Relaxed crystal structures

Li4GaSbO6 (C2), relaxed in r2SCAN:
{"group": "C2", "cell": {"a": 5.127, "b": 8.859, "c": 5.135, "beta": 109.59}, "sites": [["Li", "2a", 0, 0, 0], ["Li", "2a", 0, 0.3192, 0], ["Li", "2a", 0, 0.6715, 0], ["Li", "2b", 0, 0.1613, 0.5], ["Ga", "2b", 0, 0.8294, 0.5], ["Sb", "2b", 0, 0.4949, 0.5], ["O", "4c", 0.222, 0.6612, 0.7323], ["O", "4c", 0.2448, 0.4849, 0.2722], ["O", "4c", 0.2466, 0.8393, 0.2697]]}

Li4CrSbO6 (C2), relaxed in r2SCAN:
{"group": "C2", "cell": {"a": 5.128, "b": 8.87, "c": 5.119, "beta": 109.59}, "sites": [["Li", "2a", 0, 0, 0], ["Li", "2a", 0, 0.3186, 0], ["Li", "2a", 0, 0.6736, 0], ["Li", "2b", 0, 0.1615, 0.5], ["Cr", "2b", 0, 0.8295, 0.5], ["Sb", "2b", 0, 0.4953, 0.5], ["O", "4c", 0.2235, 0.6613, 0.7328], ["O", "4c", 0.2458, 0.4857, 0.272], ["O", "4c", 0.2471, 0.8392, 0.2697]]}

Li4MgReO6 (C2), relaxed in r2SCAN:
{"group": "C2", "cell": {"a": 5.071, "b": 8.882, "c": 5.042, "beta": 109.23}, "sites": [["Li", "2a", 0, 0, 0], ["Li", "2a", 0, 0.3119, 0], ["Li", "2a", 0, 0.6736, 0], ["Li", "2b", 0, 0.1683, 0.5], ["Mg", "2b", 0, 0.8257, 0.5], ["Re", "2b", 0, 0.4963, 0.5], ["O", "4c", 0.2285, 0.6542, 0.7371], ["O", "4c", 0.2302, 0.4919, 0.2776], ["O", "4c", 0.2597, 0.8411, 0.2646]]}

Li4MgOsO6 (C2), relaxed in r2SCAN:
{"group": "C2", "cell": {"a": 5.091, "b": 8.82, "c": 5.062, "beta": 109.88}, "sites": [["Li", "2a", 0, 0, 0], ["Li", "2a", 0, 0.3165, 0], ["Li", "2a", 0, 0.663, 0], ["Li", "2b", 0, 0.1632, 0.5], ["Mg", "2b", 0, 0.8268, 0.5], ["Os", "2b", 0, 0.4944, 0.5], ["O", "4c", 0.2291, 0.6527, 0.7363], ["O", "4c", 0.2315, 0.4914, 0.2729], ["O", "4c", 0.2601, 0.8402, 0.266]]}

Li4RhOsO6 (C2), relaxed in r2SCAN:
{"group": "C2", "cell": {"a": 5.108, "b": 8.832, "c": 5.101, "beta": 109.56}, "sites": [["Li", "2a", 0, 0, 0], ["Li", "2a", 0, 0.3201, 0], ["Li", "2a", 0, 0.6681, 0], ["Li", "2b", 0, 0.162, 0.5], ["Rh", "2b", 0, 0.8291, 0.5], ["Os", "2b", 0, 0.4958, 0.5], ["O", "4c", 0.2337, 0.6567, 0.7376], ["O", "4c", 0.2407, 0.4924, 0.267], ["O", "4c", 0.2569, 0.8384, 0.2645]]}

Li4TiTcO6 (C2), relaxed in r2SCAN:
{"group": "C2", "cell": {"a": 5.095, "b": 8.805, "c": 5.1, "beta": 109.67}, "sites": [["Li", "2a", 0, 0, 0], ["Li", "2a", 0, 0.3176, 0], ["Li", "2a", 0, 0.6611, 0], ["Li", "2b", 0, 0.1594, 0.5], ["Ti", "2b", 0, 0.8271, 0.5], ["Tc", "2b", 0, 0.4922, 0.5], ["O", "4c", 0.2278, 0.6625, 0.7345], ["O", "4c", 0.2526, 0.4819, 0.2688], ["O", "4c", 0.242, 0.8322, 0.27]]}

Li4AlOsO6 (C2), relaxed in r2SCAN:
{"group": "C2", "cell": {"a": 5.016, "b": 8.679, "c": 5.046, "beta": 109.52}, "sites": [["Li", "2a", 0, 0, 0], ["Li", "2a", 0, 0.3187, 0], ["Li", "2a", 0, 0.6651, 0], ["Li", "2b", 0, 0.1597, 0.5], ["Al", "2b", 0, 0.8272, 0.5], ["Os", "2b", 0, 0.4929, 0.5], ["O", "4c", 0.2207, 0.6643, 0.7282], ["O", "4c", 0.2525, 0.4803, 0.2743], ["O", "4c", 0.2406, 0.8355, 0.2751]]}

Li4ZnIrO6 (C2), relaxed in r2SCAN:
{"group": "C2", "cell": {"a": 5.142, "b": 8.868, "c": 5.068, "beta": 110.2}, "sites": [["Li", "2a", 0, 0, 0], ["Li", "2a", 0, 0.3221, 0], ["Li", "2a", 0, 0.6613, 0], ["Li", "2b", 0, 0.162, 0.5], ["Zn", "2b", 0, 0.828, 0.5], ["Ir", "2b", 0, 0.4946, 0.5], ["O", "4c", 0.2305, 0.6516, 0.7372], ["O", "4c", 0.232, 0.4933, 0.2711], ["O", "4c", 0.2638, 0.8417, 0.2627]]}

Li4ZnIrO6 (C2), relaxed in HSE06:
{"group": "C2", "cell": {"a": 5.153, "b": 8.88, "c": 5.085, "beta": 110.29}, "sites": [["Li", "2a", 0, 0, 0], ["Li", "2a", 0, 0.324, 0], ["Li", "2a", 0, 0.6566, 0], ["Li", "2b", 0, 0.1611, 0.5], ["Zn", "2b", 0, 0.8271, 0.5], ["Ir", "2b", 0, 0.494, 0.5], ["O", "4c", 0.2274, 0.6493, 0.7362], ["O", "4c", 0.229, 0.4929, 0.2738], ["O", "4c", 0.2663, 0.8433, 0.2646]]}

Li4TlRuO6 (C2), relaxed in r2SCAN:
{"group": "C2", "cell": {"a": 5.327, "b": 9.482, "c": 5.135, "beta": 108.69}, "sites": [["Li", "2a", 0, 0, 0], ["Li", "2a", 0, 0.3333, 0], ["Li", "2a", 0, 0.6224, 0], ["Li", "2b", 0, 0.146, 0.5], ["Tl", "2b", 0, 0.812, 0.5], ["Ru", "2b", 0, 0.4827, 0.5], ["O", "4c", 0.2267, 0.6287, 0.739], ["O", "4c", 0.2288, 0.4865, 0.2682], ["O", "4c", 0.2842, 0.8373, 0.2605]]}

Li4CdIrO6 (C2), relaxed in r2SCAN:
{"group": "C2", "cell": {"a": 5.334, "b": 9.363, "c": 5.122, "beta": 109.92}, "sites": [["Li", "2a", 0, 0, 0], ["Li", "2a", 0, 0.3354, 0], ["Li", "2a", 0, 0.6374, 0], ["Li", "2b", 0, 0.1541, 0.5], ["Cd", "2b", 0, 0.8189, 0.5], ["Ir", "2b", 0, 0.4882, 0.5], ["O", "4c", 0.2309, 0.6321, 0.7406], ["O", "4c", 0.2227, 0.4946, 0.2702], ["O", "4c", 0.2854, 0.8414, 0.258]]}

Li4ZnIrO6 (C2), relaxed in r2SCAN:
{"group": "C2", "cell": {"a": 5.109, "b": 8.752, "c": 5.093, "beta": 110.75}, "sites": [["Li", "2a", 0, 0, 0], ["Li", "2a", 0, 0.3256, 0], ["Zn", "2a", 0, 0.6747, 0], ["Li", "2b", 0, 0.1615, 0.5], ["Li", "2b", 0, 0.8317, 0.5], ["Ir", "2b", 0, 0.4926, 0.5], ["O", "4c", 0.2307, 0.6512, 0.7426], ["O", "4c", 0.2293, 0.4977, 0.2707], ["O", "4c", 0.2627, 0.8382, 0.2585]]}

Li4ZnIrO6 (Cm), relaxed in r2SCAN:
{"group": "Cm", "cell": {"a": 5.155, "b": 8.989, "c": 5.037, "beta": 92.46}, "sites": [["Ir", "2a", 0, 0, 0], ["Li", "4b", 0.0067, 0.3301, 0.0177], ["Li", "4b", 0.8233, 0.1756, 0.5719], ["Zn", "2a", 0.3449, 0, 0.5641], ["O", "2a", 0.3304, 0, 0.1921], ["O", "4b", 0.864, 0.1523, 0.1999], ["O", "2a", 0.6913, 0, 0.7484], ["O", "4b", 0.1573, 0.1548, 0.7598]]}

Li4ZnIrO6 (C2/m), relaxed in r2SCAN:
{"group": "C2/m", "cell": {"a": 5.032, "b": 8.855, "c": 5.015, "beta": 107.72}, "sites": [["Ir", "2c", 0, 0, 0.5], ["Zn", "2b", 0, 0.5, 0], ["Li", "4g", 0, 0.1701, 0], ["Li", "4h", 0, 0.3298, 0.5], ["O", "8j", 0.2328, 0.1536, 0.7374], ["O", "4i", 0.2387, 0, 0.2638]]}
